Relaxed structures from a DFT study of interstitial H in amorphous In-Ga oxide (In:Ga = 1:5)

They can include metastable forms and reference structures, such as a clean host or a free molecule. Learned potentials proposed many of the starting structures, and made any amorphous part.

A periodic cell (Ga60HIn12O108, charge +1), relaxed in HSE06:
181
Lattice="12.9709 0 0 0 12.9709 0 0 0 12.9709" pbc="T T T"
O 5.813 1.746 0.034
O 8.398 0.239 0.055
O 7.518 8.246 0.146
O 5.808 10.975 0.089
O 9.223 10.663 0.247
Ga 6.519 12.828 0.169
O 6.218 5.222 0.327
O 12.827 6.237 0.341
Ga 11.848 7.78 0.344
Ga 3.961 1.256 0.355
Ga 0.221 3.062 0.351
O 2.426 7.566 0.38
O 12.752 9.374 0.364
Ga 4.673 6.236 0.524
Ga 9.084 1.902 0.583
O 0.074 11.848 0.574
O 10.179 5.386 0.713
O 2.902 12.837 0.736
Ga 1.163 0.33 0.78
O 1.649 4.212 0.78
O 7.975 3.281 1.063
H 8.81 6.736 1.425
In 5.912 3.402 1.451
O 11.948 3.671 1.575
Ga 4.979 11.013 1.727
O 0.43 1.645 1.831
O 5.51 12.794 1.84
O 3.867 2.345 1.887
Ga 11.91 5.513 1.909
O 5.008 7.431 2.02
Ga 0 10.505 1.955
Ga 9.553 10.66 2.046
O 4.309 4.956 2.118
O 11.288 7.456 2.12
Ga 2.78 3.818 2.204
O 9.89 1.86 2.289
In 9.084 4.505 2.286
O 8.451 6.641 2.325
In 2.745 8.259 2.317
In 6.962 8.3 2.28
O 3.472 10.22 2.469
Ga 11.782 2.126 2.643
O 11.262 10.699 2.709
O 0.879 9.064 2.843
O 8.896 9.124 2.81
O 6.271 10.211 2.817
O 8.711 12.037 3
O 0.375 6.064 3.07
O 0.975 11.735 3.083
O 6.224 2.454 3.27
O 11.484 0.435 3.507
In 4.851 0.956 3.495
O 10.67 5.22 3.499
Ga 9.874 7.621 3.508
Ga 4.772 6.281 3.561
Ga 12.776 7.76 3.626
Ga 9.659 0.512 3.765
O 3.042 6.866 3.794
Ga 2.542 11.111 3.825
O 2.118 3.973 3.94
Ga 7.242 11.306 3.919
O 7.833 4.505 3.999
Ga 0.117 12.939 4.195
O 12.145 2.862 4.342
O 3.559 12.526 4.347
O 6.349 7.413 4.363
Ga 1.61 5.777 4.531
O 11.293 8.428 4.48
O 1.344 1.228 4.585
Ga 7.264 2.913 4.658
O 6.312 12.703 4.688
In 11.03 10.453 4.795
O 8.697 1.683 4.851
Ga 11.373 4.388 4.948
O 5.167 5.149 4.988
Ga 7.435 6.017 4.989
O 3.94 2.111 5.089
Ga 0.906 2.951 5.101
O 9.075 6.967 5.108
O 0.779 7.321 5.224
O 7.791 10.285 5.348
O 2.168 10.357 5.484
Ga 3.947 3.856 5.554
O 12.433 11.826 5.553
O 9.786 12.322 5.586
Ga 2.868 0.693 5.715
O 0.082 4.816 5.69
O 2.677 5.213 6.128
In 6.639 8.857 6.295
Ga 8.054 0.997 6.449
O 6.71 2.339 6.368
O 5.177 10.39 6.438
Ga 5.716 12.165 6.353
O 10.399 4.257 6.551
Ga 1.383 8.313 6.59
O 10.226 9.847 6.594
O 7.8 5.445 6.69
O 3.222 8.224 6.742
Ga 9.575 6.08 6.822
O 12.931 9.465 6.841
Ga 3.462 10.053 6.831
O 1.663 12.822 6.8
O 1.594 2.656 6.857
Ga 8.738 10.999 6.908
Ga 0.83 11.172 6.885
Ga 11.129 12.677 6.894
O 4.279 0.069 7.04
In 4.167 6.394 7.04
O 11.303 6.82 6.958
O 11.685 1.483 7.054
Ga 12.821 5.825 7.243
O 7.36 12.449 7.21
Ga 11.352 8.62 7.337
O 4.453 3.89 7.407
O 5.929 7.334 7.479
Ga 10.506 2.749 7.657
O 9.046 1.561 7.888
Ga 5.895 2.914 7.968
O 0.893 7.17 8.017
O 7.73 9.786 7.956
In 0.608 1.107 8.059
O 2.177 10.399 8.102
O 12.522 12.04 8.092
In 2.317 4.1 8.175
O 9.893 11.958 8.249
O 0.115 4.644 8.618
In 7.21 6.11 8.615
O 9.184 6.745 8.603
O 7.165 3.971 8.841
Ga 3.949 0.237 8.86
O 3.276 5.876 8.862
O 5.231 1.601 9.149
O 11.159 8.823 9.176
Ga 8.919 0.272 9.392
O 2.31 0.867 9.351
O 10.338 3.151 9.469
Ga 1.977 6.97 9.516
In 11.542 10.892 9.459
Ga 7.687 10.086 9.727
O 3.997 11.562 9.701
O 12.89 1.817 9.875
Ga 8.512 3.227 9.881
Ga 2.405 10.457 9.994
Ga 10.141 7.501 10.103
O 2.276 3.606 10.182
O 2.588 8.507 10.248
O 7.774 1.601 10.313
Ga 12.635 5.079 10.361
O 8.327 11.689 10.408
O 0.617 10.762 10.508
O 10.955 5.842 10.649
O 6.649 6.506 10.595
O 8.59 8.706 10.632
O 6.095 9.695 10.597
O 10.311 0.459 10.663
Ga 1.686 1.887 10.759
Ga 11.318 2.075 10.802
Ga 5.964 1.693 10.909
O 1.063 6.17 10.924
O 5.567 3.631 11.028
Ga 3.734 3.862 11.291
O 8.531 4.456 11.265
Ga 4.978 11.111 11.305
O 11.037 11.02 11.431
O 5.713 12.861 11.408
Ga 6.473 8.118 11.545
Ga 6.792 4.945 11.591
O 12.272 3.814 11.675
O 3.397 2.092 11.8
O 3.305 10.346 11.817
Ga 9.506 12.085 11.855
Ga 3.263 8.531 11.968
Ga 10.334 4.584 12.059
O 10.527 8.014 12.086
Ga 12.744 10.752 12.111
O 0.756 1.547 12.331
O 10.23 2.613 12.297
O 3.462 5.368 12.303
O 4.86 7.735 12.32
Ga 9.052 9.003 12.433
Ga 1.618 5.905 12.748

A periodic cell (Ga60HIn12O108, charge +1), relaxed in r2SCAN:
181
Lattice="12.9709 0 0 0 12.9709 0 0 0 12.9709" pbc="T T T"
O 8.413 0.251 0.035
O 5.854 1.754 0.036
O 7.513 8.24 0.136
O 5.831 10.955 0.089
O 9.201 10.661 0.205
Ga 6.547 12.818 0.166
Ga 4.003 1.244 0.345
Ga 0.321 3.013 0.27
Ga 11.866 7.802 0.32
O 12.783 9.383 0.348
O 6.264 5.25 0.362
O 12.829 6.236 0.355
O 2.412 7.565 0.386
Ga 9.074 1.927 0.565
Ga 4.688 6.239 0.568
O 0.093 11.858 0.571
O 10.253 5.264 0.671
Ga 1.222 0.297 0.814
O 1.636 4.216 0.826
O 2.964 12.816 0.784
H 11.108 3.813 1.005
O 7.998 3.317 1.081
In 5.918 3.4 1.466
O 11.94 3.662 1.51
Ga 4.985 11.015 1.723
O 0.429 1.678 1.772
O 5.55 12.793 1.837
O 3.88 2.349 1.872
Ga 11.905 5.629 1.959
Ga 0.016 10.513 1.953
Ga 9.565 10.719 1.99
O 4.326 4.968 2.148
O 5.006 7.446 2.065
O 11.264 7.496 2.089
O 9.974 1.731 2.192
Ga 2.811 3.825 2.227
In 8.86 4.854 2.179
In 7.001 8.317 2.246
In 2.763 8.258 2.325
O 3.464 10.231 2.44
Ga 11.796 2.01 2.643
O 8.307 6.756 2.724
O 11.273 10.747 2.663
O 6.26 10.204 2.829
O 0.891 9.084 2.858
O 8.918 9.246 2.854
O 8.705 12.064 2.981
O 0.374 6.095 3.092
O 0.991 11.767 3.07
O 6.253 2.45 3.278
O 10.636 5.246 3.432
In 4.894 0.938 3.506
Ga 9.829 7.675 3.505
O 11.497 0.408 3.6
Ga 4.774 6.327 3.631
Ga 9.648 0.528 3.743
Ga 12.791 7.806 3.676
O 3.017 6.873 3.825
Ga 2.55 11.1 3.819
Ga 7.268 11.278 3.92
O 2.139 3.977 3.968
O 7.814 4.533 4.013
O 12.141 2.914 4.238
O 3.579 12.509 4.341
Ga 0.136 12.891 4.277
O 1.335 1.248 4.531
O 6.265 7.462 4.507
O 11.288 8.458 4.477
Ga 1.598 5.782 4.568
Ga 7.279 2.947 4.676
In 10.898 10.476 4.735
O 6.363 12.702 4.704
O 8.734 1.726 4.832
Ga 11.311 4.401 4.897
Ga 7.566 6.146 4.885
O 5.055 5.164 5.05
O 3.944 2.09 5.066
Ga 0.861 2.953 5.097
O 9.142 7.099 5.236
O 0.748 7.313 5.272
O 7.815 10.277 5.363
Ga 3.848 3.836 5.522
O 2.167 10.334 5.467
O 12.39 11.749 5.56
O 9.73 12.355 5.597
Ga 2.862 0.692 5.69
O 0.035 4.788 5.672
O 2.596 5.208 6.18
O 6.71 2.291 6.344
In 6.636 8.811 6.289
Ga 8.076 0.95 6.399
O 5.187 10.378 6.42
Ga 5.72 12.153 6.355
O 10.363 4.246 6.517
O 7.771 5.498 6.641
O 10.251 9.885 6.61
Ga 1.395 8.266 6.657
O 1.608 12.807 6.709
O 1.596 2.629 6.829
O 3.229 8.193 6.766
Ga 3.473 10.027 6.809
Ga 9.561 6.083 6.854
O 12.959 9.428 6.919
Ga 8.717 10.98 6.938
Ga 0.824 11.134 6.879
Ga 11.118 12.652 6.887
O 4.263 0.054 7.02
O 11.676 1.474 7.006
In 4.212 6.34 6.999
O 11.312 6.792 6.995
O 7.352 12.442 7.25
Ga 12.824 5.783 7.251
Ga 11.345 8.605 7.31
O 4.41 3.828 7.379
Ga 10.493 2.74 7.624
O 5.88 7.382 7.587
O 9.028 1.562 7.871
Ga 5.877 2.878 7.92
In 0.595 1.09 8.03
O 7.734 9.749 7.966
O 0.914 7.102 8.059
O 2.202 10.415 8.091
O 12.528 12.043 8.088
In 2.325 4.076 8.18
O 9.887 11.955 8.255
O 0.115 4.571 8.611
In 7.175 6.1 8.599
O 9.177 6.689 8.646
Ga 3.973 0.217 8.845
O 7.138 3.954 8.79
O 3.342 5.832 8.883
O 5.237 1.586 9.142
O 11.147 8.805 9.161
O 2.322 0.854 9.292
Ga 8.889 0.265 9.373
In 11.543 10.87 9.443
O 10.334 3.154 9.451
Ga 2.049 6.938 9.526
Ga 7.677 10.071 9.732
O 4.016 11.553 9.704
Ga 8.484 3.212 9.815
O 12.898 1.776 9.873
Ga 2.423 10.449 9.981
Ga 10.142 7.494 10.09
O 2.255 3.596 10.21
O 2.615 8.5 10.247
O 7.767 1.597 10.316
Ga 12.7 5.039 10.361
O 8.311 11.685 10.404
O 0.633 10.761 10.486
O 10.297 0.465 10.646
O 11.004 5.815 10.622
O 6.625 6.505 10.6
O 8.586 8.691 10.63
O 6.078 9.685 10.595
Ga 1.721 1.841 10.724
Ga 11.315 2.065 10.774
Ga 5.949 1.695 10.912
O 1.101 6.157 10.937
O 5.572 3.641 11.028
O 8.506 4.459 11.208
Ga 3.74 3.859 11.289
Ga 4.983 11.105 11.316
O 11.053 11.022 11.429
O 5.707 12.86 11.42
Ga 6.46 8.114 11.545
Ga 6.775 4.959 11.597
O 12.358 3.767 11.676
O 3.465 2.049 11.755
O 3.297 10.356 11.832
Ga 9.512 12.084 11.835
Ga 10.274 4.619 11.93
Ga 3.261 8.538 11.985
O 10.538 7.986 12.058
Ga 12.77 10.769 12.095
O 0.858 1.475 12.315
O 10.253 2.654 12.29
O 3.479 5.343 12.343
O 4.856 7.738 12.357
Ga 9.055 8.97 12.433
Ga 1.629 5.904 12.765

A periodic cell (Ga60HIn12O108, charge +1), relaxed in HSE06:
181
Lattice="12.9709 0 0 0 12.9709 0 0 0 12.9709" pbc="T T T"
O 8.402 0.258 0.031
O 5.841 1.76 0.035
O 7.51 8.252 0.124
O 5.823 10.978 0.087
O 9.225 10.664 0.205
Ga 6.534 12.832 0.165
Ga 3.991 1.26 0.345
Ga 0.312 3.02 0.275
O 6.251 5.216 0.34
Ga 11.85 7.794 0.326
O 12.832 6.244 0.369
O 2.424 7.567 0.39
O 12.744 9.385 0.357
Ga 9.082 1.926 0.574
Ga 4.695 6.223 0.57
O 0.111 11.844 0.571
O 10.253 5.226 0.674
Ga 1.21 0.306 0.79
O 1.633 4.217 0.831
O 2.949 12.837 0.771
H 11.111 3.862 1.015
O 8.007 3.302 1.128
In 5.925 3.388 1.467
O 11.941 3.664 1.512
Ga 4.998 11.017 1.728
O 0.41 1.669 1.76
O 5.54 12.797 1.84
O 3.881 2.357 1.872
Ga 11.917 5.626 1.974
Ga 0.007 10.513 1.957
Ga 9.569 10.716 1.996
O 4.334 4.968 2.147
O 5.028 7.433 2.061
O 11.249 7.473 2.086
O 9.986 1.698 2.189
Ga 2.818 3.833 2.225
In 8.87 4.852 2.193
In 7.011 8.308 2.231
In 2.768 8.265 2.319
O 3.48 10.226 2.455
Ga 11.795 2.015 2.649
O 8.303 6.746 2.723
O 11.271 10.76 2.678
O 0.895 9.076 2.838
O 8.918 9.229 2.819
O 6.277 10.194 2.81
O 8.704 12.049 2.988
O 0.372 6.103 3.106
O 0.985 11.75 3.087
O 6.226 2.46 3.29
O 10.646 5.21 3.423
In 4.887 0.939 3.507
Ga 9.835 7.683 3.49
O 11.502 0.424 3.626
Ga 4.779 6.33 3.631
Ga 9.654 0.506 3.748
Ga 12.806 7.812 3.684
O 3.021 6.877 3.801
Ga 2.552 11.102 3.819
Ga 7.266 11.265 3.92
O 2.139 3.984 3.963
O 7.824 4.525 4.024
O 12.158 2.919 4.242
O 3.566 12.522 4.33
Ga 0.141 12.892 4.276
O 11.298 8.479 4.446
O 6.279 7.456 4.521
O 1.332 1.244 4.553
Ga 1.607 5.789 4.569
Ga 7.281 2.938 4.667
O 6.334 12.675 4.689
O 8.711 1.689 4.828
In 10.938 10.483 4.755
Ga 11.324 4.399 4.9
Ga 7.59 6.149 4.877
O 3.933 2.092 5.074
Ga 0.875 2.958 5.096
O 5.041 5.174 5.051
O 9.185 7.068 5.207
O 0.768 7.325 5.267
O 7.798 10.263 5.363
Ga 3.853 3.839 5.527
O 2.176 10.348 5.473
O 12.412 11.757 5.572
O 9.761 12.316 5.585
Ga 2.865 0.684 5.692
O 0.036 4.804 5.674
O 2.599 5.21 6.176
O 6.711 2.31 6.348
In 6.617 8.813 6.297
Ga 5.72 12.141 6.349
Ga 8.057 0.968 6.415
O 5.181 10.371 6.432
O 10.378 4.245 6.519
O 7.794 5.528 6.642
O 10.251 9.865 6.604
Ga 1.393 8.268 6.664
O 1.622 12.815 6.735
O 1.571 2.648 6.841
O 3.225 8.192 6.759
Ga 3.468 10.022 6.811
Ga 9.578 6.091 6.85
O 12.964 9.434 6.919
Ga 8.725 10.971 6.921
Ga 0.836 11.142 6.891
Ga 11.121 12.647 6.893
O 4.269 0.042 7.021
O 11.673 1.465 7.024
In 4.2 6.344 7.003
O 11.32 6.805 7.006
O 7.358 12.438 7.219
Ga 12.824 5.786 7.255
Ga 11.355 8.613 7.328
O 4.402 3.833 7.381
Ga 10.495 2.738 7.624
O 5.88 7.364 7.576
O 9.033 1.557 7.867
Ga 5.868 2.89 7.925
In 0.595 1.095 8.033
O 7.726 9.76 7.961
O 0.909 7.11 8.06
O 2.206 10.406 8.098
O 12.529 12.037 8.095
In 2.32 4.082 8.176
O 9.891 11.95 8.249
O 0.118 4.595 8.624
In 7.192 6.11 8.589
O 9.186 6.701 8.645
Ga 3.959 0.217 8.84
O 7.138 3.966 8.782
O 3.32 5.838 8.868
O 5.228 1.586 9.131
O 11.154 8.817 9.173
O 2.317 0.864 9.295
Ga 8.898 0.263 9.369
O 10.323 3.15 9.446
In 11.555 10.873 9.45
Ga 2.032 6.934 9.53
Ga 7.679 10.075 9.727
O 4 11.563 9.714
Ga 8.476 3.21 9.809
O 12.89 1.777 9.869
Ga 2.422 10.439 9.99
Ga 10.142 7.501 10.095
O 2.264 3.595 10.194
O 7.755 1.595 10.288
O 2.609 8.489 10.254
Ga 12.687 5.044 10.371
O 8.315 11.688 10.396
O 0.635 10.745 10.501
O 10.285 0.475 10.648
O 10.991 5.814 10.633
O 6.642 6.507 10.589
O 8.595 8.705 10.626
O 6.086 9.691 10.6
Ga 1.712 1.853 10.72
Ga 11.308 2.068 10.77
Ga 5.945 1.692 10.895
O 1.095 6.151 10.946
O 5.56 3.635 11.009
O 8.491 4.441 11.21
Ga 3.732 3.859 11.29
Ga 4.981 11.111 11.314
O 11.06 11.052 11.42
O 5.698 12.87 11.421
Ga 6.459 8.111 11.538
Ga 6.761 4.953 11.575
O 12.349 3.764 11.674
O 3.444 2.066 11.765
O 3.311 10.336 11.824
Ga 9.503 12.091 11.832
Ga 10.258 4.607 11.929
Ga 3.273 8.523 11.979
O 10.526 7.985 12.062
Ga 12.761 10.762 12.101
O 0.845 1.49 12.308
O 10.243 2.65 12.283
O 3.472 5.338 12.349
O 4.861 7.715 12.347
Ga 9.052 8.981 12.428
Ga 1.628 5.907 12.773

A periodic cell (Ga60HIn12O108, charge -1), relaxed in r2SCAN:
181
Lattice="12.9709 0 0 0 12.9709 0 0 0 12.9709" pbc="T T T"
O 5.792 1.786 0.033
O 8.285 0.326 0.055
O 7.54 8.25 0.119
O 5.806 10.958 0.078
O 9.188 10.671 0.244
Ga 6.513 12.824 0.159
Ga 0.235 3.033 0.347
O 12.835 6.203 0.335
Ga 11.816 7.73 0.328
O 12.77 9.3 0.343
H 10.752 12.928 0.263
Ga 3.969 1.261 0.359
O 6.253 5.265 0.357
O 2.437 7.557 0.374
O 0.221 11.739 0.522
Ga 9.086 1.914 0.605
Ga 4.69 6.257 0.551
O 10.224 5.439 0.673
O 2.925 12.831 0.737
Ga 1.173 0.298 0.77
O 1.669 4.191 0.778
O 7.994 3.351 1.04
In 5.931 3.407 1.469
O 11.948 3.645 1.551
Ga 4.987 11 1.719
O 0.424 1.606 1.827
O 5.499 12.788 1.827
O 3.867 2.333 1.913
Ga 11.883 5.483 1.905
Ga 0.037 10.462 1.921
Ga 9.6 10.716 2.004
O 4.321 4.96 2.135
O 5.018 7.442 2.062
O 11.294 7.46 2.122
Ga 2.796 3.815 2.214
In 8.924 4.811 2.18
In 7.036 8.304 2.211
O 9.865 1.841 2.306
In 2.766 8.241 2.32
O 3.47 10.215 2.449
Ga 11.743 2.094 2.607
O 11.311 10.709 2.671
O 8.293 6.719 2.77
O 6.274 10.187 2.807
O 0.897 9.043 2.853
O 8.935 9.225 2.851
O 8.715 12.05 2.995
O 0.374 6.033 3.055
O 0.989 11.728 3.059
O 6.258 2.432 3.279
O 11.474 0.412 3.509
In 4.872 0.934 3.499
O 10.632 5.25 3.477
Ga 9.839 7.656 3.515
Ga 4.781 6.317 3.624
Ga 12.755 7.74 3.6
Ga 9.641 0.53 3.757
O 3.018 6.848 3.811
Ga 2.542 11.092 3.816
Ga 7.275 11.26 3.909
O 2.13 3.945 3.964
O 7.832 4.504 4.018
Ga 0.109 12.912 4.173
O 12.102 2.853 4.306
O 3.564 12.498 4.355
Ga 1.581 5.754 4.535
O 6.249 7.442 4.526
O 11.302 8.434 4.481
O 1.325 1.212 4.584
Ga 7.285 2.927 4.679
O 6.327 12.668 4.67
Ga 7.585 6.142 4.85
In 10.975 10.46 4.751
O 8.717 1.692 4.89
Ga 11.301 4.373 4.915
O 5.042 5.14 5.037
O 3.938 2.072 5.078
Ga 0.841 2.927 5.107
O 0.729 7.282 5.235
O 9.136 7.115 5.257
O 7.799 10.267 5.364
Ga 3.832 3.819 5.519
O 2.167 10.319 5.464
O 12.435 11.796 5.538
O 9.778 12.312 5.567
Ga 2.859 0.674 5.712
O 0.031 4.77 5.672
O 2.587 5.195 6.165
In 6.652 8.8 6.312
Ga 5.716 12.141 6.336
O 6.693 2.308 6.364
O 5.185 10.365 6.425
Ga 8.052 0.982 6.472
O 10.35 4.237 6.535
O 7.757 5.503 6.631
Ga 1.391 8.275 6.583
O 10.247 9.862 6.598
O 3.231 8.173 6.698
O 1.597 2.619 6.838
O 12.943 9.431 6.847
Ga 3.474 10.002 6.805
O 1.675 12.782 6.802
Ga 9.552 6.078 6.858
Ga 8.727 10.978 6.921
Ga 0.823 11.136 6.872
Ga 11.126 12.659 6.874
O 4.293 0.074 7.033
O 11.683 1.474 7.028
In 4.215 6.328 6.969
O 11.307 6.786 6.995
Ga 12.835 5.803 7.226
O 7.345 12.431 7.216
Ga 11.347 8.599 7.315
O 4.409 3.834 7.381
Ga 10.491 2.732 7.648
O 5.868 7.38 7.599
O 9.035 1.548 7.918
Ga 5.877 2.897 7.949
O 0.917 7.138 8.022
O 7.741 9.776 7.986
In 0.607 1.076 8.055
O 2.19 10.354 8.077
O 12.521 12.027 8.081
In 2.313 4.084 8.174
O 9.882 11.951 8.229
O 0.122 4.611 8.603
In 7.176 6.096 8.601
O 9.171 6.693 8.642
O 7.162 3.953 8.806
Ga 3.972 0.229 8.858
O 3.333 5.848 8.852
O 5.244 1.598 9.163
O 11.138 8.803 9.156
O 2.333 0.869 9.344
In 11.475 10.9 9.443
Ga 8.931 0.241 9.466
O 10.351 3.181 9.454
Ga 2.034 6.942 9.5
O 4.009 11.541 9.676
O 12.925 1.86 9.85
Ga 7.724 10.152 9.76
Ga 8.517 3.234 9.866
Ga 2.42 10.434 9.967
Ga 10.138 7.487 10.107
O 2.273 3.625 10.197
O 2.639 8.485 10.232
O 7.791 1.614 10.346
Ga 12.664 5.061 10.352
O 0.641 10.731 10.456
O 8.402 11.704 10.482
O 10.429 0.454 10.568
O 10.988 5.826 10.643
O 6.609 6.507 10.593
O 8.56 8.69 10.625
O 6.098 9.718 10.582
Ga 1.699 1.891 10.755
Ga 11.34 2.091 10.791
Ga 5.981 1.708 10.931
O 1.092 6.164 10.915
O 5.579 3.653 11.027
O 8.532 4.504 11.226
Ga 3.747 3.876 11.293
Ga 4.976 11.108 11.301
O 11.059 10.899 11.422
O 5.649 12.881 11.418
Ga 6.502 8.136 11.518
Ga 6.799 4.97 11.608
O 12.308 3.789 11.668
O 3.387 2.109 11.81
O 3.296 10.346 11.812
Ga 10.33 4.585 12.041
O 10.525 8.001 12.046
Ga 3.284 8.528 11.968
Ga 12.777 10.667 12.065
Ga 9.827 12.255 12.107
O 0.759 1.514 12.318
O 10.194 2.643 12.256
O 3.487 5.383 12.31
O 4.892 7.768 12.353
Ga 9.073 9.038 12.408
Ga 1.627 5.895 12.748

A periodic cell (Ga60HIn12O108, charge -1), relaxed in HSE06:
181
Lattice="12.9709 0 0 0 12.9709 0 0 0 12.9709" pbc="T T T"
O 5.779 1.793 0.034
O 8.271 0.335 0.058
O 7.538 8.262 0.108
O 5.795 10.981 0.08
O 9.21 10.668 0.243
Ga 6.499 12.841 0.162
H 10.738 12.946 0.249
O 6.245 5.233 0.338
O 12.838 6.212 0.344
Ga 11.806 7.727 0.334
Ga 3.956 1.277 0.361
Ga 0.237 3.035 0.352
O 2.446 7.56 0.377
O 12.737 9.308 0.351
O 0.224 11.735 0.527
Ga 9.094 1.91 0.609
Ga 4.7 6.241 0.555
O 10.223 5.426 0.676
O 2.914 12.848 0.725
Ga 1.164 0.301 0.752
O 1.666 4.196 0.79
O 8.005 3.338 1.091
In 5.94 3.395 1.471
O 11.954 3.639 1.554
Ga 4.995 11.003 1.727
O 0.412 1.596 1.817
O 5.487 12.794 1.833
O 3.865 2.338 1.915
Ga 11.881 5.475 1.907
Ga 0.026 10.465 1.926
Ga 9.601 10.715 2.007
O 4.334 4.957 2.134
O 5.042 7.429 2.059
O 11.285 7.446 2.124
Ga 2.806 3.825 2.215
In 8.926 4.823 2.187
In 7.045 8.302 2.194
O 9.887 1.804 2.297
In 2.764 8.249 2.313
O 3.483 10.21 2.465
Ga 11.751 2.093 2.616
O 11.306 10.722 2.686
O 8.29 6.721 2.766
O 0.895 9.035 2.829
O 8.933 9.217 2.828
O 6.288 10.18 2.792
O 8.716 12.036 3.007
O 0.361 6.03 3.065
O 0.981 11.713 3.079
O 6.234 2.441 3.291
O 11.481 0.425 3.546
In 4.866 0.936 3.503
O 10.633 5.217 3.466
Ga 9.841 7.668 3.506
Ga 4.786 6.324 3.625
Ga 12.757 7.74 3.592
Ga 9.647 0.516 3.752
O 3.019 6.849 3.782
Ga 2.543 11.093 3.818
Ga 7.274 11.248 3.913
O 2.132 3.952 3.962
O 7.829 4.504 4.022
Ga 0.116 12.909 4.186
O 12.122 2.861 4.309
O 3.553 12.509 4.345
Ga 1.583 5.761 4.532
O 6.258 7.437 4.546
O 11.309 8.453 4.457
O 1.324 1.212 4.599
Ga 7.289 2.922 4.671
O 6.303 12.643 4.661
In 11.002 10.465 4.765
O 8.698 1.664 4.877
Ga 11.314 4.375 4.914
Ga 7.6 6.145 4.85
O 5.025 5.154 5.042
O 3.929 2.076 5.086
Ga 0.855 2.933 5.107
O 9.171 7.084 5.233
O 0.745 7.297 5.218
O 7.784 10.254 5.369
Ga 3.834 3.824 5.523
O 2.173 10.332 5.47
O 12.446 11.795 5.553
O 9.793 12.289 5.573
Ga 2.86 0.668 5.712
O 0.032 4.787 5.674
O 2.588 5.197 6.161
In 6.632 8.806 6.323
Ga 5.716 12.131 6.335
O 6.704 2.322 6.367
O 5.178 10.361 6.439
Ga 8.046 0.987 6.474
O 10.365 4.235 6.535
O 7.778 5.523 6.634
Ga 1.386 8.271 6.582
O 10.249 9.848 6.591
O 3.224 8.173 6.692
O 1.575 2.637 6.849
Ga 3.467 9.999 6.807
O 1.675 12.792 6.813
Ga 9.568 6.081 6.855
O 12.951 9.434 6.856
Ga 8.735 10.97 6.911
Ga 0.833 11.141 6.887
Ga 11.128 12.652 6.884
O 4.293 0.059 7.033
O 11.681 1.463 7.044
In 4.203 6.334 6.97
O 11.315 6.794 7.003
Ga 12.832 5.8 7.232
O 7.35 12.428 7.194
Ga 11.356 8.604 7.324
O 4.404 3.836 7.381
Ga 10.492 2.728 7.646
O 5.869 7.361 7.587
O 9.042 1.539 7.908
Ga 5.874 2.905 7.948
O 0.914 7.138 8.017
O 7.735 9.785 7.983
In 0.605 1.082 8.058
O 2.198 10.357 8.085
O 12.525 12.022 8.089
In 2.312 4.088 8.17
O 9.889 11.94 8.23
O 0.127 4.629 8.617
In 7.19 6.103 8.592
O 9.179 6.7 8.641
O 7.159 3.964 8.802
O 3.314 5.853 8.836
Ga 3.962 0.229 8.854
O 5.238 1.598 9.151
O 11.144 8.809 9.16
O 2.329 0.878 9.343
O 10.34 3.177 9.446
In 11.488 10.895 9.443
Ga 8.938 0.239 9.459
Ga 2.02 6.938 9.501
O 3.998 11.553 9.691
O 12.919 1.858 9.849
Ga 7.727 10.155 9.757
Ga 8.511 3.234 9.862
Ga 2.422 10.426 9.977
Ga 10.139 7.493 10.108
O 2.287 3.621 10.181
O 2.632 8.473 10.236
O 7.781 1.615 10.32
Ga 12.656 5.065 10.363
O 0.647 10.717 10.472
O 8.404 11.709 10.474
O 10.417 0.469 10.568
O 6.627 6.509 10.582
O 8.57 8.701 10.621
O 6.107 9.724 10.59
Ga 1.694 1.899 10.75
O 10.98 5.827 10.65
Ga 11.334 2.097 10.787
Ga 5.978 1.705 10.915
O 1.091 6.156 10.921
O 5.569 3.647 11.012
O 8.519 4.487 11.23
Ga 3.741 3.876 11.294
Ga 4.977 11.114 11.303
O 11.067 10.922 11.407
O 5.643 12.892 11.421
Ga 6.501 8.134 11.513
Ga 6.787 4.964 11.586
O 12.302 3.788 11.668
O 3.372 2.123 11.819
O 3.312 10.325 11.805
Ga 10.32 4.582 12.042
O 10.519 8.001 12.05
Ga 3.295 8.512 11.961
Ga 12.769 10.668 12.072
Ga 9.816 12.259 12.095
O 0.758 1.527 12.314
O 10.187 2.647 12.254
O 3.482 5.375 12.321
O 4.896 7.743 12.343
Ga 9.072 9.043 12.402
Ga 1.626 5.899 12.756
